Relaxed surfaces of ZrTi2O (Cmmm)

Miller indices refer to the conventional cell with roughly a = 4.7 Å, b = 8.4 Å, c = 3.0 Å. A slab's termination, or an adsorbate's site, needn't be the most stable one. Unless it was free, the lattice is the bulk crystal's, which may come from another functional.

A (021) slab (6 O, 12 Ti and 6 Zr atoms), relaxed in r2SCAN:
24
Lattice="4.6641 0 0 2.3321 5.1747 0 0 0 28.0443" pbc="T T F"
Ti 4.664 3.656 7.745
O 4.664 1.646 7.804
Zr 2.332 1.618 7.909
Ti 2.332 4.85 8.338
Ti 4.664 1.931 9.974
O 2.332 5.062 10.379
Zr 4.664 5.096 10.351
Ti 2.332 3.01 10.701
Ti 4.664 0.168 12.425
O 2.332 3.296 12.781
Zr 4.664 3.288 12.797
Ti 2.332 1.256 13.189
Ti 2.332 3.558 14.855
Zr 4.664 1.526 15.247
O 2.332 1.518 15.263
Ti 4.664 4.646 15.619
Ti 2.332 1.804 17.344
Zr 2.332 4.892 17.693
O 4.664 4.927 17.665
Ti 4.664 2.883 18.07
Ti 4.664 5.139 19.706
Zr 2.332 3.196 20.136
O 4.664 3.168 20.24
Ti 4.664 1.157 20.299

A (100) slab (7 O, 14 Ti and 7 Zr atoms), relaxed in r2SCAN:
28
Lattice="3.0222 0 0 0 8.401 0 0 0 28.9924" pbc="T T F"
O 0 4.201 7.376
Zr 0 0 7.542
Ti 1.511 2.807 7.565
Ti 1.511 5.595 7.565
O 0 0 9.815
Ti 1.511 1.446 9.823
Zr 0 4.201 9.838
Ti 1.511 6.955 9.823
Zr 0 0 12.154
Ti 1.511 2.767 12.172
O 0 4.201 12.163
Ti 1.511 5.634 12.172
O 0 0 14.496
Ti 1.511 1.427 14.496
Zr 0 4.201 14.496
Ti 1.511 6.974 14.496
Zr 0 0 16.839
Ti 1.511 2.767 16.821
O 0 4.201 16.829
Ti 1.511 5.634 16.821
O 0 0 19.177
Ti 1.511 1.446 19.169
Zr 0 4.201 19.154
Ti 1.511 6.955 19.169
Ti 1.511 2.807 21.428
Ti 1.511 5.595 21.428
Zr 0 0 21.45
O 0 4.201 21.616

A (221) slab (7 O, 14 Ti and 7 Zr atoms), relaxed in r2SCAN:
28
Lattice="4.8045 0 0 2.2639 7.2913 0 0 0 25.6776" pbc="T T F"
Ti 2.332 7.123 7.6
O 3.742 1.359 7.892
Zr 4.871 4.975 7.885
Ti 2.6 2.969 8.071
Ti 5.017 2.271 9.204
Zr 2.516 0.243 9.368
O 3.7 3.904 9.474
Ti 2.388 5.522 9.719
Ti 4.914 4.76 10.899
Zr 2.563 2.727 11.147
O 3.655 6.375 11.148
Ti 4.968 0.723 11.42
Ti 4.91 7.247 12.558
O 1.409 1.59 12.839
Zr 2.541 5.235 12.839
Ti 4.976 3.223 13.119
Ti 2.654 2.457 14.258
Zr 0.254 0.453 14.531
O 1.426 4.096 14.529
Ti 4.971 5.711 14.778
Ti 2.693 4.948 15.958
O 6.185 6.567 16.203
Zr 5.106 2.936 16.31
Ti 2.604 0.908 16.474
Ti 0.217 0.211 17.606
O 3.879 1.82 17.786
Zr 5.015 5.496 17.793
Ti 2.749 3.348 18.077

A (130) slab (14 O, 28 Ti and 14 Zr atoms), relaxed in r2SCAN:
56
Lattice="6.0443 0 0 0 8.1603 0 0 0 31.806" pbc="T T F"
O 0 2.035 7.788
Ti 1.489 1.225 8.667
Ti 4.556 1.225 8.667
Ti 1.535 6.608 8.709
Ti 4.51 6.608 8.709
Zr 0 3.903 8.752
Zr 3.022 3.958 8.841
O 0 5.977 9.918
O 3.022 5.979 9.959
Zr 0 8.02 11
Zr 3.022 8.004 11.029
Ti 1.516 2.564 11.082
Ti 4.528 2.564 11.082
Ti 1.502 5.262 11.141
Ti 4.543 5.262 11.141
O 0 1.833 12.297
O 3.022 1.834 12.303
Ti 1.51 1.082 13.518
Ti 4.535 1.082 13.518
Zr 0 3.829 13.517
Zr 3.022 3.831 13.518
Ti 1.508 6.58 13.482
Ti 4.536 6.58 13.482
O 0 5.833 14.706
O 3.022 5.834 14.702
Ti 1.511 2.407 15.878
Ti 4.533 2.407 15.878
Ti 1.511 5.102 15.928
Ti 4.533 5.102 15.928
Zr 0 7.834 15.903
Zr 3.022 7.835 15.903
O 0 1.674 17.104
O 3.022 1.676 17.1
Ti 1.514 0.929 18.323
Ti 4.53 0.929 18.323
Zr 0 3.678 18.288
Zr 3.022 3.68 18.289
Ti 1.513 6.427 18.288
Ti 4.532 6.427 18.288
O 0 5.675 19.503
O 3.022 5.676 19.509
Ti 1.52 2.247 20.665
Ti 4.524 2.247 20.665
Ti 1.506 4.945 20.724
Ti 4.539 4.945 20.724
Zr 3.022 7.649 20.806
Zr 0 7.665 20.777
O 0 1.53 21.847
O 3.022 1.532 21.888
Zr 0 3.551 22.965
Ti 1.488 0.901 23.097
Ti 4.557 0.901 23.097
Zr 3.022 3.606 23.054
Ti 1.534 6.284 23.139
Ti 4.511 6.284 23.139
O 3.022 5.474 24.018

A (132) slab (16 O, 32 Ti and 16 Zr atoms), relaxed in r2SCAN:
64
Lattice="5.6759 0 0 0.4682 16.3139 0 0 0 25.2617" pbc="T T F"
Ti 4.859 15.002 7.684
Zr 2.029 16.274 7.671
Ti 4.453 1.149 7.805
O 0.646 1.958 8.144
O 0.994 10.484 8.238
Zr 5.396 3.955 8.806
Ti 2.784 10.815 8.761
Zr 5.678 12.233 8.769
Ti 2.448 2.581 8.899
Ti 2.562 5.238 8.992
Ti 2.828 13.502 8.975
O 4.405 6.005 9.294
O 4.668 14.217 9.537
Ti 0.607 9.449 9.887
Ti 0.54 6.618 10.038
Zr 3.482 8.026 9.968
Ti 0.383 1.239 10.2
Ti 0.831 14.897 10.172
Zr 3.634 16.194 10.17
O 2.482 10.099 10.602
O 2.257 1.913 10.83
Ti 4.376 10.795 11.24
Ti 4.17 5.298 11.339
Ti 4.138 2.62 11.354
Zr 1.261 3.94 11.351
Zr 1.543 12.151 11.366
Ti 4.413 13.465 11.45
O 0.363 5.981 11.981
O 0.589 14.157 12.093
Ti 2.241 6.69 12.515
Zr 5.062 8.024 12.509
Ti 2.231 9.358 12.504
Ti 1.972 1.19 12.747
Ti 2.45 14.836 12.757
Zr 5.295 16.17 12.753
O 4.092 10.036 13.169
O 3.85 1.898 13.281
Ti 5.944 10.729 13.812
Ti 5.719 2.581 13.923
Zr 2.952 3.94 13.91
Ti 5.751 5.26 13.908
Zr 3.138 12.043 13.896
Ti 5.981 13.398 14.021
O 1.956 5.967 14.432
O 2.199 14.095 14.66
Ti 3.83 6.641 15.062
Zr 1.048 8 15.092
Ti 3.85 9.297 15.09
Ti 3.673 1.262 15.223
Zr 1.2 16.168 15.294
Ti 4.074 14.745 15.375
O 5.689 9.977 15.725
O 5.484 1.875 15.968
Ti 1.651 2.642 16.27
Ti 1.853 10.692 16.287
Ti 1.765 5.298 16.362
Zr 4.493 3.924 16.456
Zr 4.679 11.961 16.492
Ti 1.898 13.378 16.501
O 3.688 13.709 17.024
O 3.567 5.922 17.118
Ti 5.436 6.731 17.457
Zr 2.652 7.92 17.59
Ti 5.498 9.191 17.578

A (151) slab (16 O, 32 Ti and 16 Zr atoms), relaxed in r2SCAN:
64
Lattice="7.7212 0 0 -1.9142 10.9492 0 0 0 26.2058" pbc="T T F"
O 5.325 8.465 7.645
Ti -0.568 8.291 8.079
Ti 0.311 2.918 8.158
Zr 5.546 1.262 8.42
Zr 4.539 6.692 8.367
Ti 1.753 5.198 8.543
Ti 0.854 10.63 8.528
O 2.792 10.088 8.83
O 3.708 4.628 8.883
Ti 4.719 9.543 9.218
Ti 5.62 4.103 9.431
Zr 2.969 2.567 9.487
Zr 2.05 8.032 9.548
Ti -0.62 6.354 9.838
Ti 0.34 0.906 9.854
O 2.295 0.426 10.332
O 1.329 5.892 10.371
Ti 3.279 5.397 10.807
Ti 2.342 10.876 10.769
Zr 0.64 3.768 11
Zr -0.327 9.242 10.957
Ti 5.681 2.16 11.227
Ti 4.719 7.63 11.196
O -0.075 1.655 11.725
O -1.043 7.133 11.711
Ti 1.908 1.166 12.196
Ti 0.93 6.66 12.204
Zr 5.981 5.021 12.412
Zr 5.025 10.494 12.388
Ti 3.328 3.382 12.608
Ti 2.357 8.869 12.595
O 5.281 2.904 13.122
O 4.311 8.389 13.084
Ti 7.236 2.424 13.611
Ti 6.264 7.911 13.598
Zr 4.568 0.798 13.817
Zr 3.611 6.271 13.794
Ti 0.942 4.633 14.002
Ti -0.037 10.126 14.01
O 2.915 4.159 14.495
O 1.946 9.637 14.481
Ti 4.874 3.663 15.009
Ti 3.912 9.132 14.979
Zr 2.198 2.051 15.249
Zr 1.231 7.525 15.206
Ti 7.25 0.416 15.436
Ti 6.314 5.895 15.399
O 0.542 5.4 15.835
O -0.424 10.866 15.874
Ti 2.491 4.939 16.368
Ti 1.532 10.387 16.351
Zr -0.179 3.26 16.657
Zr -1.098 8.726 16.718
Ti 3.973 7.189 16.775
Ti 4.873 1.749 16.988
O 5.885 6.664 17.323
O 6.801 1.204 17.375
Ti 1.017 0.663 17.678
Ti 0.118 6.094 17.662
Zr 5.053 4.601 17.839
Zr 4.047 10.031 17.786
Ti 1.56 8.375 18.048
Ti 2.44 3.002 18.127
O 4.267 2.828 18.561

A (132) slab (16 O, 32 Ti and 16 Zr atoms), relaxed in r2SCAN:
64
Lattice="5.6759 0 0 0.4682 16.3139 0 0 0 25.2309" pbc="T T F"
O 4.815 2.372 7.622
Zr 3.793 4.097 8.139
Ti 0.929 2.711 8.166
Zr 3.96 12.212 8.241
Ti 1.12 10.904 8.257
Ti 0.981 5.317 8.442
Ti 1.152 13.395 8.352
O 2.8 6.127 8.722
O 3.016 14.208 8.71
Ti 4.413 1.325 9.274
Ti 4.621 6.709 9.439
Zr 1.905 8.128 9.408
Zr 2.092 16.206 9.359
Ti 4.719 9.475 9.53
Ti 4.836 14.826 9.458
O 0.613 1.957 9.985
O 0.908 10.136 10.113
Ti 2.503 2.67 10.615
Zr 5.325 4.01 10.72
Ti 2.757 10.832 10.745
Zr 5.556 12.136 10.734
Ti 2.56 5.372 10.754
Ti 2.784 13.516 10.756
O 4.425 6.045 11.383
O 4.656 14.186 11.39
Ti 0.381 1.243 11.896
Ti 0.631 6.741 11.929
Ti 0.86 14.884 11.935
Zr 3.675 16.236 11.906
Zr 3.464 8.078 11.973
Ti 0.661 9.404 12.025
O 2.241 1.929 12.556
O 2.514 10.099 12.675
Ti 4.093 2.623 13.206
Zr 1.291 3.95 13.258
Ti 4.124 5.287 13.302
Ti 4.373 10.785 13.335
Zr 1.548 12.105 13.325
Ti 4.363 13.457 13.295
O 0.329 5.983 13.848
O 0.566 14.155 13.841
Ti 1.998 1.196 14.485
Ti 2.194 6.655 14.477
Zr 5.105 8.017 14.511
Ti 2.439 14.826 14.474
Zr 5.343 16.206 14.497
Ti 2.251 9.357 14.616
O 3.846 1.892 15.118
O 4.142 10.071 15.246
Ti 5.711 2.553 15.701
Zr 2.85 3.899 15.823
Ti 5.81 5.319 15.792
Ti 6.062 13.516 15.773
Zr 3.13 12.136 15.872
Ti 0.342 10.702 15.957
O 1.954 5.9 16.509
O 2.207 14.133 16.521
Ti 3.773 6.711 16.789
Ti 4.07 14.946 16.879
Ti 3.634 1.124 16.974
Zr 1.263 16.13 16.989
Zr 0.961 7.931 17.092
Ti 3.825 9.317 17.064
O 5.616 9.655 17.609

A (131) slab (7 O, 14 Ti and 7 Zr atoms), relaxed in r2SCAN with the first 12 atoms held:
28
Lattice="5.5577 0 0 -0.3137 5.6673 0 0 0 27.2418" pbc="T T F"
Ti 3.093 1.622 11.305
Ti 1.135 3.461 11.26
O 1.957 5.375 11.282
Zr 3.914 4.524 12.222
Ti 5.05 1.759 13.14
O 0.314 3.673 13.162
Ti 1.135 5.587 13.185
Zr 2.271 2.822 14.102
Ti 3.406 0.056 15.019
O 4.228 1.97 15.042
Ti 5.05 3.884 15.065
Zr 0.627 1.119 15.982
Ti 4.746 1.392 7.587
O 0.187 3.109 7.562
Ti 0.715 5.016 7.691
Zr 1.938 2.227 8.472
O 3.897 1.432 9.42
Ti 4.723 3.338 9.416
Ti 2.76 5.198 9.394
Zr 0.305 0.572 10.325
O 2.615 0.298 16.9
Ti 3.423 2.222 16.943
Ti 1.485 4.055 16.86
Zr 4.272 5.088 17.982
Ti 5.414 2.338 18.637
Ti 1.828 0.44 18.743
O 0.68 4.215 18.816
Zr 2.502 3.232 19.549

A (132) slab (8 O, 16 Ti and 8 Zr atoms), relaxed in r2SCAN with the first 12 atoms held:
32
Lattice="5.6759 0 0 0.2341 8.157 0 0 0 24.6069" pbc="T T F"
O 2.26 1.935 10.713
Ti 4.126 2.62 11.337
Zr 1.302 3.963 11.352
Ti 4.154 5.306 11.367
O 0.344 5.991 11.991
Ti 2.004 1.204 12.646
Ti 2.21 6.676 12.615
Zr 5.062 8.018 12.631
O 3.869 1.889 13.27
Ti 5.735 2.574 13.894
Zr 2.911 3.917 13.91
Ti 5.763 5.26 13.925
Ti 4.639 6.797 7.596
Zr 1.804 8.121 7.588
Ti 4.456 1.165 7.718
O 0.636 1.975 8.083
Zr 5.396 3.993 8.747
Ti 2.458 2.591 8.803
Ti 2.545 5.373 8.868
O 4.414 6.022 9.447
Ti 0.388 1.26 10.116
Ti 0.59 6.725 10.066
Zr 3.401 8.044 10.071
O 1.969 5.972 14.555
Ti 3.679 1.233 15.18
Zr 0.973 7.998 15.182
Ti 3.85 6.608 15.269
O 5.502 1.82 15.909
Ti 1.631 2.636 16.224
Ti 1.664 5.244 16.402
Zr 4.471 3.866 16.48
O 3.456 5.599 16.948

A (111) slab (6 O, 12 Ti and 6 Zr atoms), relaxed in r2SCAN with the first 8 atoms held:
24
Lattice="4.8045 0 0 2.2639 5.0756 0 0 0 28.7686" pbc="T T F"
Ti 2.419 3.42 12.356
Zr 2.541 0.323 12.771
Ti 4.926 2.301 13.185
O 3.672 3.76 13.985
Ti 0.155 0.144 14.784
Zr 2.541 2.122 15.199
Ti 4.926 4.101 15.613
O 1.409 0.484 16.413
Ti 4.728 4.907 7.557
Zr 4.768 1.801 7.937
Ti 2.437 3.787 8.387
O 3.681 0.161 9.139
Ti 2.416 1.616 9.938
Zr 4.81 3.588 10.312
Ti 4.92 0.508 10.768
O 3.668 1.96 11.561
Ti 4.966 1.944 17.235
Zr 2.547 3.922 17.618
Ti 2.655 0.812 18.048
O 1.398 2.286 18.852
Ti 4.953 3.742 19.701
Zr 5.052 0.584 20.064
Ti 2.59 2.583 20.422
O 6.418 4.076 21.055

A (151) slab (8 O, 16 Ti and 8 Zr atoms), relaxed in r2SCAN with the first 13 atoms held:
32
Lattice="5.5577 0 0 1.3297 7.6058 0 0 0 25.7107" pbc="T T F"
Ti 6.379 7.225 10.712
O 0.314 1.468 11.207
Ti 1.135 3.317 11.702
Zr 2.271 0.411 11.907
Ti 4.736 5.11 12.113
O 5.558 6.96 12.608
Ti 5.05 1.203 13.103
Zr 1.957 5.902 13.308
Ti 3.093 2.996 13.514
O 3.914 4.845 14.009
Ti 4.736 6.694 14.504
Zr 5.871 3.788 14.709
Ti 1.449 0.882 14.914
Ti 4.731 2.073 7.645
Zr 1.704 6.917 7.905
Ti 2.732 3.881 8.043
O 3.596 5.72 8.376
Ti 4.449 7.512 8.912
Zr 5.505 4.636 8.998
Ti 1.136 1.738 9.329
O 1.935 3.579 9.852
Ti 2.758 5.418 10.294
Zr 3.914 2.531 10.488
O 2.283 2.724 15.356
Ti 3.084 4.566 15.866
Zr 4.27 1.669 16.158
Ti 6.637 6.383 16.452
O 0.606 0.584 16.858
Ti 1.506 2.395 17.173
Zr 3.87 7.034 17.322
Ti 5.02 4.198 17.608
O 5.488 5.974 18.045

A (130) slab (7 O, 14 Ti and 7 Zr atoms), relaxed in r2SCAN with the first 12 atoms held:
28
Lattice="3.0222 0 0 0 8.1603 0 0 0 30.6345" pbc="T T F"
Zr 0 3.836 12.331
Ti 1.511 6.573 12.302
Ti 1.511 1.098 12.36
O 0 5.835 13.531
Ti 1.511 2.412 14.703
Zr 0 7.835 14.731
Ti 1.511 5.097 14.76
O 0 1.674 15.932
Zr 0 3.673 17.132
Ti 1.511 6.411 17.103
Ti 1.511 0.936 17.161
O 0 5.672 18.333
Ti 1.511 6.678 7.529
Zr 0 3.997 7.578
Ti 1.511 1.173 7.653
O 0 5.993 8.758
Ti 1.511 2.572 9.879
Zr 0 8.007 9.878
Ti 1.511 5.258 9.951
O 0 1.842 11.129
Ti 1.511 2.249 19.493
Ti 1.511 4.944 19.551
Zr 0 7.652 19.613
O 0 1.534 20.699
Ti 1.511 0.898 21.906
Zr 0 3.585 21.86
Ti 1.511 6.246 22.064
O 0 5.419 22.888
